Relaxed structures: I-42d ZnSnAs2(110) on Pm-3m BaSnO3(110)

1 cell of ZnSnAs2(110) on 2 of BaSnO3(110), with [1-1-1] along [1-11]; the film is strained by −0.3% and −0.4% in the plane and +0.3% along its normal. The learned potential PET-MAD placed the film on the substrate, for up to three pairs of terminations. DFT then relaxed up to 6 Å on each side of the interface, with the rest of the substrate held and the rest of the film rigid, and the same atoms of each slab alone.

The interface (22 As, 14 Ba, 42 O, 25 Sn and 11 Zn atoms), relaxed in r2SCAN+rVV10:
114
Lattice="4.1233 5.8312 0 -4.1233 5.8312 0 0 0 56" pbc="T T F"
O -2.061 4.471 6.675
O 2.063 4.471 6.675
Ba 0.001 5.684 7.683
Ba 0.001 11.515 7.683
O 0.001 2.621 7.827
O 0.001 8.452 7.827
Sn -2.06 2.974 7.924
Sn 2.063 2.974 7.924
O -2.061 7.136 9.122
O 2.062 7.136 9.122
O -2.065 4.23 9.495
O 2.058 4.23 9.495
O -0.001 0.017 10.754
Ba -0.003 2.889 10.805
Sn -2.062 5.826 10.758
O -0.001 5.848 10.754
Sn 2.061 5.826 10.758
Ba -0.002 8.72 10.805
O -2.062 4.373 12.227
O 2.062 4.373 12.227
O -2.062 7.289 12.227
O 2.062 7.289 12.227
Ba 0 0 13.685
Sn -2.062 2.916 13.685
O 0 2.916 13.685
Sn 2.062 2.916 13.685
Ba 0 5.831 13.685
O 0 8.747 13.685
O -2.062 4.373 15.143
O 2.062 4.373 15.143
O -2.062 7.289 15.143
O 2.062 7.289 15.143
O 0 0 16.6
Ba 0 2.916 16.6
Sn -2.062 5.831 16.6
O 0 5.831 16.6
Sn 2.062 5.831 16.6
Ba 0 8.747 16.6
O -2.062 4.373 18.058
O 2.062 4.373 18.058
O -2.062 7.289 18.058
O 2.062 7.289 18.058
Ba 0 0 19.516
Sn -2.062 2.916 19.516
O 0 2.916 19.516
Sn 2.062 2.916 19.516
Ba 0 5.831 19.516
O 0 8.747 19.516
O -2.062 4.373 20.974
O 2.062 4.373 20.974
O -2.062 7.289 20.974
O 2.062 7.289 20.974
O 0 0.025 22.434
Ba -0.001 2.907 22.377
Sn -2.062 5.818 22.431
O 0.005 5.845 22.446
Sn 2.066 5.826 22.438
Ba 0.006 8.736 22.386
O -2.074 4.278 23.767
O 2.088 4.307 23.801
O -2.056 7.085 24.082
O 2.061 7.104 24.097
O 0.018 2.83 25.122
Sn 2.063 2.916 25.238
O -0.007 8.627 25.187
Sn -2.047 2.932 25.265
Ba -0.013 5.702 25.461
Ba 0.015 11.521 25.471
O -2.065 4.34 26.653
O 2.042 4.281 26.726
As -0.18 1.785 28.242
As 0.027 7.716 28.227
Zn -2.056 3.385 28.413
Sn 1.926 3.247 28.535
Zn -0.078 0.558 30.327
As -2.241 4.888 30.314
Sn -0.065 6.329 30.412
As 2.109 4.888 30.539
As 0.032 1.936 32.368
Sn -2.123 3.413 32.463
Zn 1.996 3.402 32.486
As -0.158 7.78 32.587
As 1.899 4.868 34.449
Sn -0.059 0.491 34.548
Zn -0.066 6.327 34.542
As -2.023 4.856 34.642
As 0.038 7.772 36.524
Zn -2.127 3.409 36.624
Sn 2.002 3.407 36.616
As -0.161 1.952 36.716
As -2.224 4.868 38.598
Zn -0.066 0.496 38.691
Sn -0.059 6.322 38.697
As 2.101 4.856 38.791
As 0.038 1.941 40.672
Sn -2.121 3.407 40.765
Zn 1.996 3.409 40.772
As -0.161 7.783 40.865
As 1.899 4.868 42.746
Sn -0.059 0.491 42.846
Zn -0.066 6.327 42.839
As -2.023 4.856 42.94
As 0.04 7.761 44.804
Zn -2.123 3.392 44.893
Sn 2.012 3.411 44.908
As -0.149 1.935 45.035
As -2.267 4.884 46.862
Sn -0.071 6.299 46.999
Zn -0.064 0.588 47.132
As 2.122 4.88 47.067
Sn -2.043 3.005 48.625
Zn 1.941 3.014 48.595
As 0.024 1.745 49.319
As -0.127 7.62 49.26

The strained slab of I-42d ZnSnAs2(110) alone (22 As, 11 Sn and 11 Zn atoms), relaxed in r2SCAN+rVV10:
44
Lattice="4.1233 5.8312 0 -4.1233 5.8312 0 0 0 34.56" pbc="T T F"
As -0.131 1.719 6.637
As 0.022 7.6 6.719
Zn -2.05 2.958 7.399
Sn 1.932 2.973 7.363
Zn -0.023 0.579 8.845
As -2.231 4.842 8.903
Sn -0.044 6.27 8.972
As 2.164 4.878 9.099
As 0.043 1.915 10.941
Sn -2.122 3.382 11.07
Zn 2.019 3.377 11.081
As -0.149 7.735 11.152
As 1.914 4.848 13.034
Sn -0.044 0.471 13.133
Zn -0.051 6.307 13.126
As -2.008 4.836 13.227
As 0.053 7.752 15.108
Zn -2.112 3.389 15.208
Sn 2.017 3.387 15.201
As -0.146 1.932 15.301
As -2.209 4.848 17.182
Zn -0.051 0.476 17.275
Sn -0.044 6.302 17.282
As 2.116 4.836 17.376
As 0.053 1.921 19.257
Sn -2.106 3.387 19.349
Zn 2.011 3.389 19.357
As -0.146 7.763 19.449
As 1.914 4.848 21.331
Sn -0.044 0.471 21.43
Zn -0.051 6.307 21.424
As -2.008 4.836 21.524
As 0.055 7.741 23.389
Zn -2.108 3.372 23.477
Sn 2.027 3.391 23.492
As -0.134 1.915 23.62
As -2.252 4.864 25.446
Sn -0.056 6.279 25.583
Zn -0.049 0.568 25.716
As 2.137 4.86 25.652
Sn -2.028 2.985 27.21
Zn 1.957 2.994 27.18
As -0.112 7.6 27.845
As 0.039 1.725 27.903
